Relaxed structures: C2/c Bi2Se3O10(11-1) on R3c LiTaO3(11-20)

1 cell of Bi2Se3O10(11-1) on 2 of LiTaO3(11-20), with [1-10] along [1-100]; the film is strained by +2.1% and −0.3% in the plane and −0.3% along its normal. The learned potential PET-MAD placed the film on the substrate, for up to three pairs of terminations. DFT then relaxed up to 6 Å on each side of the interface, with the rest of the substrate held and the rest of the film rigid, and the same atoms of each slab alone.

The strained slab of C2/c Bi2Se3O10(11-1) alone (16 Bi, 80 O and 24 Se atoms), relaxed in r2SCAN+rVV10:
120
Lattice="-4.7931 7.4462 0 -6.1141 -7.4462 0 0 0 38.4" pbc="T T F"
O -3.831 5.88 7.578
O -4.374 -0.099 8.126
Se -4.142 5.141 8.961
O -5.012 -5.761 9.292
Se -5.198 0.669 9.331
Bi -3.001 -1.778 9.451
O -6.672 -0.165 9.471
O -5.509 6.005 9.708
O -7.583 3.282 9.811
O -5.06 -3.027 9.858
Se -4.378 -4.558 10.165
O -8.052 -4.203 10.237
O -9.168 -1.519 10.183
O -4.255 -0.189 10.622
Bi -7.104 -1.822 10.848
Bi -10.472 0.023 11.521
O -2.569 -1.737 11.627
Se -2.335 2.711 11.733
O -4.563 -4.951 11.754
O -1.694 1.217 12.047
O -3.938 2.47 12.035
O -8.353 -0.429 12.304
Se -6.204 4.571 12.3
O -6.098 0.704 12.442
O -7.828 -3.559 12.738
O -4.897 5.595 12.681
Bi -4.013 0.047 12.843
O -5.285 -1.914 12.969
Se -7.544 0.762 13.338
O -10.315 0.675 13.816
O -7.005 4.376 13.771
Se -5.035 -3.014 14.249
O -7.347 -0.309 14.636
Bi -8.564 -2.223 14.714
O -1.653 -0.341 14.826
O -4.795 1.199 14.827
O -6.481 -2.885 15.131
Se -6.398 -6.868 15.255
O -4.159 -1.944 15.335
O -4.728 3.887 15.297
O -2.526 2.557 15.482
Se -4.132 2.403 15.746
O -7.762 2.662 15.687
Bi -2.003 -2.338 15.874
O -10.244 -0.685 16.026
O -8.174 -2.08 16.957
Bi -5.521 -0.439 17.104
Se -8.179 2.27 17.235
O -4.553 2.009 17.292
O -4.992 -5.344 17.497
O -3.364 -0.827 17.632
Se -7.236 -3.353 17.719
O -7.575 0.793 17.69
O -1.037 0.113 17.837
O -7.528 3.485 18.15
O -5.862 -2.441 18.15
Bi -9.863 -0.544 18.267
O -4.964 4.986 18.333
Se -2.484 0.243 18.719
O -8.143 -3.401 19.154
O -5.255 0.119 19.23
Se -4.802 3.928 19.657
O -2.321 -0.813 20.044
Bi -3.538 -2.727 20.123
O -5.883 -6.752 20.235
O -7.535 -0.845 20.235
O -6.248 4.057 20.54
O -5.817 -4.064 20.706
Se -6.165 0.074 20.664
O -3.926 4.998 20.744
O -8.407 2.053 20.891
O -2.736 2.158 21.096
Se -5.22 -5.547 21.155
Bi -7.885 -2.842 21.283
O -5.218 -1.189 21.435
O -3.148 -2.584 22.366
Bi -5.288 6.503 22.513
Se -3.153 1.766 22.643
O -5.641 -5.942 22.701
O -4.759 1.598 22.906
O -9.245 -1.331 23.041
O -2.549 0.289 23.099
Se -7.003 3.589 23.128
O -6.918 -0.391 23.246
O -2.502 2.981 23.559
O -5.629 4.501 23.559
O -6.052 -2.964 23.742
Bi -4.837 -1.049 23.676
Se -8.366 -0.262 24.127
O -0.269 -0.245 24.619
O -7.877 3.484 24.571
Se -5.873 -4.036 25.04
O -8.123 -1.363 25.411
Bi -3.293 4.129 25.531
O -5.576 0.281 25.647
O -2.387 -1.44 25.703
O -7.313 -3.955 25.945
O -5.045 -2.864 26.088
Se -1.088 -0.406 26.084
O -3.351 1.698 26.337
O -5.6 2.949 26.345
O -8.839 1.686 26.639
Se -4.953 1.453 26.654
O -4.718 5.914 26.778
Bi -2.937 -3.323 26.853
Bi -6.305 -1.459 27.547
O -3.036 4.356 27.755
O -4.229 -1.753 28.215
O -5.335 0.913 28.154
Se -9.018 1.27 28.227
O -8.32 -0.253 28.524
O -5.813 -6.589 28.576
O -1.77 -1.791 28.705
Bi -4.298 5.929 28.938
Se -8.21 -3.984 29.018
O -6.772 -3.071 28.959
O -8.416 2.479 29.114
Se -3.171 -0.992 29.466
O -2.979 4.11 30.252
O -3.458 -1.793 30.83

The interface (16 Bi, 32 Li, 176 O, 24 Se and 32 Ta atoms), relaxed in r2SCAN+rVV10:
280
Lattice="-4.7931 7.4462 0 -6.1141 -7.4462 0 0 0 57.6" pbc="T T F"
O -4.386 -2.174 7.053
O -3.725 5.272 7.053
O -9.509 1.202 7.545
O -4.055 1.202 7.545
O -6.535 -3.993 7.767
O -5.874 3.453 7.767
Ta -5.689 -2.238 8.224
Ta -5.029 5.208 8.224
Ta -6.189 -5.823 8.431
O -6.241 -0.312 8.36
O -0.787 -0.312 8.36
Ta -5.529 1.623 8.431
Li -8.445 -3.738 8.503
Li -8.206 0.148 8.463
Li -2.752 0.148 8.463
Li -7.785 3.708 8.503
O -7.508 1.908 9.354
O -2.054 1.908 9.354
O -4.548 -2.78 9.597
O -3.887 4.666 9.597
O -7.268 -2.586 9.91
O -6.608 4.86 9.91
O -5.458 -5.52 10.122
O -4.797 1.926 10.122
O -8.823 -0.293 10.358
O -3.37 -0.293 10.358
Li -5.809 -3.626 10.979
Ta -8.673 -2.092 11.022
Ta -3.219 -2.092 11.022
Ta -8.343 1.626 11.015
Ta -2.889 1.626 11.015
Li -5.148 3.82 10.979
Li -10.758 0.046 11.198
Li -5.304 0.046 11.198
O -3.566 -4.036 11.668
O -2.906 3.411 11.668
O -5.083 -1.743 11.96
O -6.853 0.999 12.016
O -1.4 0.999 12.016
O -4.422 5.703 11.96
O -9.596 1.03 12.583
O -4.142 1.03 12.583
O -7.796 -1.743 12.673
O -2.342 -1.743 12.673
O -6.329 -4.015 12.939
O -5.669 3.431 12.939
Ta -6.311 -5.818 13.592
Li -8.477 -3.702 13.592
Ta -5.981 -2.094 13.592
Li -8.147 0.021 13.592
Li -2.694 0.021 13.592
Ta -5.65 1.629 13.592
Li -7.817 3.745 13.592
Ta -5.32 5.352 13.592
O -5.999 -0.292 14.245
O -0.545 -0.292 14.245
O -7.463 1.983 14.501
O -2.01 1.983 14.501
O -4.454 -2.692 14.586
O -3.794 4.754 14.586
O -5.397 -5.463 15.24
O -7.181 -2.692 15.154
O -4.737 1.983 15.24
O -6.521 4.754 15.154
O -8.726 -0.292 15.495
O -3.272 -0.292 15.495
Li -5.751 -3.702 16.149
Ta -8.707 -2.095 16.149
Ta -3.254 -2.095 16.149
Li -10.874 0.021 16.149
Li -5.42 0.021 16.149
Ta -8.377 1.629 16.149
Ta -2.924 1.629 16.149
Li -5.09 3.745 16.149
O -3.602 -4.015 16.802
O -2.942 3.431 16.802
O -5.067 -1.74 17.057
O -6.851 1.031 17.143
O -1.397 1.031 17.143
O -4.406 5.706 17.057
O -9.578 1.031 17.711
O -4.124 1.031 17.711
O -7.794 -1.74 17.796
O -2.34 -1.74 17.796
O -6.329 -4.015 18.052
O -5.669 3.431 18.052
Ta -6.311 -5.818 18.705
Li -8.477 -3.702 18.705
Ta -5.981 -2.094 18.705
Li -8.147 0.021 18.705
Li -2.694 0.021 18.705
Ta -5.65 1.629 18.705
Li -7.817 3.745 18.705
Ta -5.32 5.352 18.705
O -5.999 -0.292 19.358
O -0.545 -0.292 19.358
O -7.463 1.983 19.613
O -2.01 1.983 19.613
O -4.454 -2.692 19.699
O -3.794 4.754 19.699
O -7.181 -2.692 20.267
O -6.521 4.754 20.267
O -5.397 -5.463 20.353
O -4.737 1.983 20.353
O -8.726 -0.292 20.608
O -3.272 -0.292 20.608
Li -5.751 -3.702 21.261
Ta -8.707 -2.095 21.261
Ta -3.254 -2.095 21.261
Li -10.874 0.021 21.261
Li -5.42 0.021 21.261
Ta -8.377 1.629 21.261
Ta -2.924 1.629 21.261
Li -5.09 3.745 21.261
O -3.602 -4.015 21.915
O -2.942 3.431 21.915
O -4.416 5.723 22.129
O -5.072 -1.767 22.176
O -6.856 1.014 22.237
O -1.424 1.062 22.289
O -9.602 1.03 22.827
O -4.127 1.025 22.843
O -7.79 -1.761 22.908
O -2.353 -1.733 22.894
O -5.666 3.431 23.182
O -6.387 -4.025 23.255
Li -8.086 0.033 23.694
Li -8.489 -3.71 23.829
Li -3.034 -3.687 23.847
Ta -5.935 -2.118 23.828
Ta -5.66 1.63 23.796
Ta -5.259 5.383 23.813
Ta -6.307 -5.851 23.867
Li -2.729 -0.009 23.888
O -6.005 -0.321 24.415
O -0.621 -0.27 24.491
O -7.542 1.786 24.683
O -3.726 4.894 24.757
O -4.464 -2.69 24.895
O -2.021 1.97 24.934
O -6.441 4.798 25.312
O -5.342 -5.498 25.457
O -7.147 -2.605 25.502
O -4.856 1.887 25.499
O -3.471 -0.307 26.035
Li -5.721 -3.731 26.184
Li -5.413 0.105 26.182
O -9.219 -0.363 26.319
Ta -8.261 1.556 26.442
Ta -8.668 -2.195 26.513
Ta -3.026 -2.168 26.519
Ta -3.009 1.643 26.538
Li -5.526 3.432 26.463
Li -6.222 -7.111 26.555
O -7.57 3.26 26.907
O -3.38 3.524 26.981
O -6.917 0.567 27.199
O -4.727 -2.641 27.599
O -1.605 1.04 27.599
O -2.016 -1.686 27.929
O -4.906 -5.28 27.954
O -7.95 -2.017 28.173
O -4.228 1.264 28.262
Se -4.744 -3.866 28.839
Bi -6.491 -0.672 29.17
O -4.68 6.508 29.442
Se -4.862 2.388 29.464
O -6.106 -3.424 29.564
Bi -1.857 -0.112 29.596
O -3.433 -3.857 29.777
O -8.42 0.143 29.777
O -6.149 1.485 30.033
O -6.735 -5.896 30.255
Se -9.472 -1.021 30.549
O -3.673 2.194 30.676
O -6.744 -1.466 31.252
Se -7.15 -4.757 31.444
O -1.473 -1.504 31.923
O -4.523 -0.14 31.933
O -9.793 -0.03 31.884
Bi -8.405 1.87 31.912
O -5.654 -4.635 32.226
O -5.965 3.253 32.321
Se -5.786 -1.091 32.587
O -1.833 1.601 32.586
O -3.513 -3.18 32.698
O -3.148 4.352 32.821
Se -6.708 4.65 32.844
Bi -4.023 1.858 32.94
O -6.81 0.244 33.178
O -8.851 1.68 34.08
Bi -0.597 0.039 34.227
Se -8.846 -2.67 34.357
O -6.359 5.038 34.415
O -7.241 -2.502 34.62
Se -4.997 -4.492 34.842
O -9.45 -1.192 34.813
O -2.754 0.427 34.755
O -5.081 -0.513 34.96
O -6.371 -5.405 35.273
O -3.383 3.562 35.273
Bi -7.163 0.145 35.39
O -5.947 2.06 35.456
Se -3.634 -0.642 35.841
O -4.089 -4.445 36.276
O -0.863 -0.518 36.353
Se -6.109 3.119 36.78
O -3.797 0.413 37.167
Bi -2.58 2.327 37.246
O -6.349 -1.094 37.358
O -9.491 0.446 37.358
O -4.663 2.99 37.663
O -6.416 -3.782 37.829
Se -4.746 6.973 37.787
O -6.985 2.049 37.867
O -8.618 -2.453 38.014
O -3.382 -2.557 38.218
Se -7.012 -2.299 38.278
Bi -4.347 -5.004 38.405
O -0.9 0.79 38.557
O -2.97 2.184 39.489
Bi -5.623 0.543 39.635
Se -2.965 -2.166 39.766
O -6.591 -1.904 39.824
O -6.152 5.448 40.028
O -3.569 -0.688 40.222
O -7.78 0.932 40.164
Se -3.909 3.458 40.25
O -10.107 -0.008 40.369
O -3.616 -3.38 40.681
O -5.282 2.545 40.681
Bi -1.282 0.649 40.799
O -6.18 -4.882 40.864
Se -8.66 -0.138 41.25
O -3.001 3.506 41.685
O -5.889 -0.014 41.761
Se -6.342 -3.823 42.189
O -8.823 0.918 42.576
Bi -7.606 2.831 42.654
O -3.61 0.95 42.767
O -5.261 6.856 42.767
O -4.896 -3.952 43.072
Se -4.979 0.031 43.196
O -5.328 4.168 43.238
O -7.218 -4.893 43.275
O -2.737 -1.949 43.422
O -8.408 -2.053 43.627
Se -5.924 5.652 43.687
Bi -3.259 2.947 43.814
O -5.926 1.294 43.966
Bi -5.844 -6.411 44.987
O -7.979 2.814 44.964
Se -7.947 -1.647 45.148
O -5.481 6.079 45.214
O -6.347 -1.416 45.365
O -1.86 1.362 45.422
Se -4.277 -3.4 45.554
O -8.675 -0.283 45.688
O -4.161 0.457 45.777
O -5.584 -4.38 46.041
O -8.468 -3.03 45.987
O -4.982 3.125 46.229
Bi -6.169 1.179 46.317
Se -2.697 0.439 46.651
O -3.566 -3.045 47.087
O -6.074 -6.921 47.17
Se -5.281 4.179 47.55
O -2.876 1.633 47.815
Bi -7.913 -3.787 47.983
O -8.413 1.463 47.977
O -5.394 -0.165 48.117
O -7.745 -1.494 48.328
Se -9.881 0.689 48.531
O -6.236 3.089 48.459
O -3.823 4.194 48.465
Bi -3.705 -4.013 48.992
Se -6.331 -1.061 49.143
O -5.669 -5.305 49.233
O -5.589 -2.55 49.321
O -6.636 -0.332 50.539

The strained slab of C2/c Bi2Se3O10(11-1) alone (16 Bi, 80 O and 24 Se atoms), relaxed in r2SCAN+rVV10:
120
Lattice="-4.7931 7.4462 0 -6.1141 -7.4462 0 0 0 38.4" pbc="T T F"
O -8.056 3.281 7.715
O -4.384 -1.944 8.863
O -4.331 0.812 9.005
Se -3.639 -3.425 9.083
Bi -6.247 -0.464 9.226
Se -4.901 2.281 9.688
O -8.531 -0.077 9.793
O -4.814 6.207 9.758
O -7.043 4.466 9.935
O -4.575 -4.331 10.103
Bi -2.037 -0.7 10.244
O -6.362 1.514 10.239
O -0.947 1.331 10.413
Se -9.467 -1.196 10.672
O -3.911 2.445 11.048
O -6.385 -1.437 11.121
Se -7.258 -4.919 11.567
Bi -8.596 1.776 11.901
O -9.787 -0.171 12.007
O -1.515 -1.437 12.248
O -4.383 -0.117 12.179
O -5.797 -4.921 12.451
O -6.076 3.259 12.53
Se -5.694 -1.099 12.668
O -1.984 1.59 12.785
O -3.621 -3.076 12.858
O -3.162 4.326 13.006
Se -6.817 4.611 13.073
Bi -4.115 1.916 13.226
O -6.786 0.131 13.256
O -8.849 1.659 14.258
Bi -0.595 0.018 14.404
Se -8.844 -2.691 14.535
O -6.356 5.017 14.593
O -7.238 -2.523 14.797
O -2.752 0.406 14.933
Se -4.994 -4.514 15.019
O -9.448 -1.213 14.991
O -5.079 -0.534 15.138
O -6.368 -5.426 15.45
O -3.381 3.54 15.45
Bi -7.16 0.124 15.568
O -5.945 2.039 15.633
Se -3.631 -0.663 16.019
O -4.087 -4.466 16.454
O -0.861 -0.54 16.53
Se -6.107 3.098 16.958
O -3.794 0.392 17.345
Bi -2.578 2.306 17.423
O -6.347 -1.115 17.536
O -9.489 0.424 17.536
O -4.661 2.968 17.84
O -6.413 -3.803 18.006
O -6.983 2.028 18.044
Se -4.744 6.952 17.965
O -8.616 -2.474 18.191
O -3.38 -2.578 18.396
Se -7.01 -2.32 18.456
Bi -4.345 -5.025 18.583
O -0.898 0.769 18.735
O -2.967 2.163 19.666
Bi -5.621 0.522 19.813
Se -2.963 -2.187 19.944
O -6.589 -1.925 20.002
O -6.15 5.427 20.206
O -7.778 0.91 20.341
O -3.567 -0.709 20.399
Se -3.906 3.437 20.428
O -10.104 -0.03 20.547
O -3.614 -3.402 20.859
O -5.28 2.524 20.859
O -6.177 -4.903 21.042
Bi -1.279 0.628 20.977
Se -8.658 -0.159 21.428
O -5.887 -0.035 21.939
O -2.999 3.484 21.863
Se -6.34 -3.844 22.366
O -8.82 0.897 22.753
Bi -7.604 2.81 22.832
O -3.607 0.929 22.944
O -5.259 6.835 22.945
O -4.894 -3.974 23.249
Se -4.977 0.01 23.373
O -5.325 4.147 23.415
O -7.216 -4.915 23.453
O -2.734 -1.97 23.6
O -8.405 -2.074 23.805
Se -5.922 5.631 23.864
Bi -3.257 2.926 23.992
O -5.924 1.273 24.144
O -7.977 2.793 25.142
Bi -5.842 -6.432 25.165
Se -7.944 -1.668 25.326
O -5.478 6.058 25.392
O -6.345 -1.437 25.543
O -1.858 1.341 25.6
Se -4.274 -3.421 25.732
O -8.672 -0.305 25.865
O -4.159 0.436 25.955
O -5.581 -4.401 26.218
O -8.466 -3.051 26.164
O -4.98 3.104 26.407
Bi -6.166 1.158 26.495
Se -2.695 0.418 26.829
O -6.072 -6.942 27.348
O -3.564 -3.066 27.265
Se -5.279 4.158 27.727
O -2.874 1.612 27.993
Bi -7.911 -3.808 28.161
O -8.41 1.441 28.155
O -5.391 -0.187 28.294
O -7.742 -1.515 28.506
O -6.234 3.068 28.637
O -3.82 4.172 28.643
Se -9.879 0.667 28.709
Bi -3.703 -4.034 29.169
Se -6.328 -1.082 29.321
O -5.667 -5.326 29.41
O -5.587 -2.571 29.499
O -6.634 -0.353 30.717

The interface (16 Bi, 32 Li, 176 O, 24 Se and 32 Ta atoms), relaxed in r2SCAN+rVV10:
280
Lattice="-4.7931 7.4462 0 -6.1141 -7.4462 0 0 0 57.6" pbc="T T F"
O -9.448 1.001 7.223
O -3.995 1.001 7.223
O -7.884 -2.128 7.33
O -2.43 -2.128 7.33
O -5.991 -4.053 7.456
O -5.331 3.393 7.456
Li -3.485 -3.757 7.928
Li -8.278 -0.275 7.912
Li -2.824 -0.275 7.912
Li -2.825 3.689 7.928
Ta -6.071 -5.874 8.137
Ta -5.411 1.573 8.137
Ta -6.32 -2.275 8.24
Ta -5.66 5.171 8.24
O -6.127 -0.313 8.283
O -0.673 -0.313 8.283
O -7.405 2.045 8.991
O -1.951 2.045 8.991
O -4.455 -2.614 9.166
O -3.794 4.832 9.166
O -5.363 -5.558 9.823
O -4.702 1.888 9.823
O -7.096 -2.736 9.871
O -6.435 4.71 9.871
O -8.664 -0.296 10.034
O -3.211 -0.296 10.034
Ta -8.25 1.63 10.614
Ta -2.797 1.63 10.614
Ta -8.801 -2.087 10.695
Ta -3.348 -2.087 10.695
Li -5.681 -3.799 10.779
Li -10.732 0.107 10.848
Li -5.278 0.107 10.848
Li -5.02 3.647 10.779
O -3.611 -4.04 11.331
O -2.951 3.407 11.331
O -5.047 -1.694 11.636
O -4.386 5.752 11.636
O -6.809 1.019 11.673
O -1.355 1.019 11.673
O -9.584 1.058 12.254
O -4.13 1.058 12.254
O -7.788 -1.761 12.351
O -2.334 -1.761 12.351
O -6.329 -4.015 12.614
O -5.669 3.431 12.614
Ta -6.311 -5.818 13.268
Li -8.477 -3.702 13.268
Ta -5.981 -2.094 13.268
Li -8.147 0.021 13.268
Li -2.694 0.021 13.268
Ta -5.65 1.629 13.268
Li -7.817 3.745 13.268
Ta -5.32 5.352 13.268
O -5.999 -0.292 13.921
O -0.545 -0.292 13.921
O -7.463 1.983 14.177
O -2.01 1.983 14.177
O -4.454 -2.692 14.262
O -3.794 4.754 14.262
O -7.181 -2.692 14.83
O -6.521 4.754 14.83
O -5.397 -5.463 14.915
O -4.737 1.983 14.915
O -8.726 -0.292 15.171
O -3.272 -0.292 15.171
Li -5.751 -3.702 15.824
Ta -8.707 -2.095 15.824
Ta -3.254 -2.095 15.824
Li -10.874 0.021 15.824
Li -5.42 0.021 15.824
Ta -8.377 1.629 15.824
Ta -2.924 1.629 15.824
Li -5.09 3.745 15.824
O -3.602 -4.015 16.477
O -2.942 3.431 16.477
O -5.067 -1.74 16.733
O -4.406 5.706 16.733
O -6.851 1.031 16.819
O -1.397 1.031 16.819
O -9.578 1.031 17.386
O -4.124 1.031 17.386
O -7.794 -1.74 17.472
O -2.34 -1.74 17.472
O -6.329 -4.015 17.727
O -5.669 3.431 17.727
Ta -6.311 -5.818 18.381
Li -8.477 -3.702 18.381
Ta -5.981 -2.094 18.381
Li -8.147 0.021 18.381
Li -2.694 0.021 18.381
Ta -5.65 1.629 18.381
Li -7.817 3.745 18.381
Ta -5.32 5.352 18.381
O -5.999 -0.292 19.034
O -0.545 -0.292 19.034
O -7.463 1.983 19.289
O -2.01 1.983 19.289
O -4.454 -2.692 19.375
O -3.794 4.754 19.375
O -7.181 -2.692 19.943
O -6.521 4.754 19.943
O -5.397 -5.463 20.028
O -4.737 1.983 20.028
O -8.726 -0.292 20.284
O -3.272 -0.292 20.284
Li -5.751 -3.702 20.937
Ta -8.707 -2.095 20.937
Ta -3.254 -2.095 20.937
Li -10.874 0.021 20.937
Li -5.42 0.021 20.937
Ta -8.377 1.629 20.937
Ta -2.924 1.629 20.937
Li -5.09 3.745 20.937
O -3.602 -4.015 21.59
O -2.942 3.431 21.59
O -5.059 -1.74 21.876
O -6.847 1.034 21.901
O -1.386 1.046 21.922
O -4.394 5.702 21.887
O -9.552 0.995 22.508
O -4.133 1.023 22.497
O -7.81 -1.769 22.6
O -2.338 -1.74 22.576
O -5.643 3.45 22.847
O -6.246 -4.016 22.873
Li -8.474 -3.602 23.428
Li -2.739 -0.045 23.443
Ta -6.243 -5.832 23.502
Li -3.061 -3.658 23.532
Ta -6.009 -2.076 23.51
Li -8.14 -0.018 23.536
Ta -5.655 1.648 23.488
Ta -5.356 5.354 23.538
O -6.081 -0.279 24.126
O -0.6 -0.271 24.164
O -2.016 2.112 24.244
O -7.515 2 24.323
O -3.767 4.861 24.539
O -4.494 -2.545 24.589
O -6.565 4.8 25.027
O -7.189 -2.686 25.098
O -4.795 1.925 25.135
O -5.412 -5.533 25.183
O -3.348 -0.223 25.459
O -8.69 -0.327 25.642
Ta -2.84 1.648 25.813
Li -5.734 -3.771 26.024
Li -5.428 -0.067 26.043
Ta -8.231 1.563 26.029
Ta -8.802 -2.282 26.124
Ta -3.277 -2.14 26.139
Li -0.108 -0.016 26.186
O -3.652 -3.975 26.587
O -3.278 3.328 26.691
O -6.625 1.204 26.778
O -1.437 1.197 26.882
Li -5.529 2.855 26.937
O -1.814 -1.61 27.431
O -4.606 -1.456 27.445
O -3.853 5.869 27.504
O -7.437 -2.581 27.692
O -8.92 1.394 28.156
Se -2.21 -0.401 28.606
O -6.568 2.868 28.824
Se -7.472 -3.845 28.881
Se -7.606 1.661 29.207
O -5.877 -3.685 29.331
O -0.737 -0.073 29.316
Bi -9.538 -0.916 29.426
O -7.043 0.105 29.369
Bi -5.165 -1.454 29.554
O -4.366 1.004 29.694
O -2.922 -1.522 29.795
O -8.414 -2.936 30.073
O -8.234 2.07 30.671
O -4.634 5.625 31.215
Se -4.198 1.357 31.294
Bi -6.921 4.168 31.325
O -2.614 1.685 31.661
O -4.946 2.769 31.694
O -4.318 -2.824 31.831
O -6.616 -4.09 32.03
Se -0.606 -0.469 32.049
O -4.808 0.075 32.12
Bi -8.62 -3.419 32.418
O -7.507 -1.4 32.483
O -1.934 -1.371 32.601
Se -5.115 -4.041 32.812
O -10.445 -0.374 33.354
O -7.207 3.353 33.381
Se -7.671 -0.355 33.805
O -5.359 -3.06 34.192
Bi -4.142 -1.146 34.271
O -7.911 -4.568 34.383
O -4.939 4.418 34.383
O -6.225 -0.484 34.688
Se -6.309 3.499 34.812
O -8.547 -1.425 34.892
O -1.864 0.191 34.854
O -4.066 1.52 35.039
O -9.737 1.415 35.243
Se -2.46 1.674 35.303
Bi -4.588 6.415 35.431
O -2.462 -2.684 35.582
O -4.532 -1.289 36.514
Bi -7.185 -2.93 36.66
Se -9.32 1.807 36.791
O -2.039 2.068 36.849
O -7.714 1.975 37.054
O -5.131 -4.162 37.247
O -3.228 4.904 37.189
Se -5.47 -0.016 37.275
O -5.555 3.964 37.394
O -6.845 -0.928 37.706
O -9.971 0.592 37.706
Bi -2.843 -2.825 37.824
O -1.628 -0.909 37.89
Se -4.108 3.835 38.275
O -4.563 0.032 38.71
O -7.451 -3.488 38.786
Se -1.79 0.149 39.214
O -4.271 4.89 39.601
Bi -9.168 -0.642 39.679
O -5.172 -2.524 39.792
O -6.823 3.383 39.792
O -0.344 0.02 40.097
Se -6.541 -3.443 40.221
O -2.666 -0.921 40.3
O -6.889 0.695 40.263
O -9.092 2.024 40.447
O -3.856 1.92 40.652
Se -7.486 2.178 40.712
Bi -4.821 -0.527 40.839
O -7.488 -2.18 40.991
O -9.558 -0.785 41.923
Bi -6.097 5.02 42.069
Se -3.439 2.311 42.2
O -7.065 2.572 42.258
O -1.833 2.479 42.462
O -3.461 -2.038 42.598
Se -10.496 0.488 42.684
O -4.043 3.789 42.656
O -5.788 -2.978 42.803
O -0.963 -0.424 43.115
O -4.09 1.096 43.115
Bi -7.869 -2.321 43.233
O -6.654 -0.405 43.298
Se -4.341 -3.107 43.684
O -9.622 0.593 44.128
O -6.323 4.322 44.176
Se -6.833 0.667 44.597
O -4.584 -2.007 44.967
Bi -3.298 -0.052 45.088
O -7.13 -3.651 45.204
O -4.205 5.517 45.259
O -5.393 0.586 45.502
O -7.661 -0.505 45.645
Se -5.504 4.483 45.64
O -0.992 1.128 45.901
O -3.24 2.38 45.893
Se -7.753 -4.822 46.211
O -8.661 2.391 46.195
O -1.874 -1.837 46.334
Bi -9.769 -0.046 46.41
Bi -6.401 -1.91 47.103
O -3.556 -0.279 47.312
O -7.371 -4.282 47.711
O -8.477 -1.616 47.771
Se -8.481 2.807 47.783
O -4.386 -3.116 48.08
O -6.892 3.22 48.133
O -4.822 5.868 48.261
Bi -2.294 -1.852 48.495
O -5.934 -0.298 48.515
Se -4.496 0.615 48.574
O -9.083 1.598 48.671
Se -3.421 5.07 49.023
O -3.613 -0.032 49.808
O -9.248 -1.576 50.387
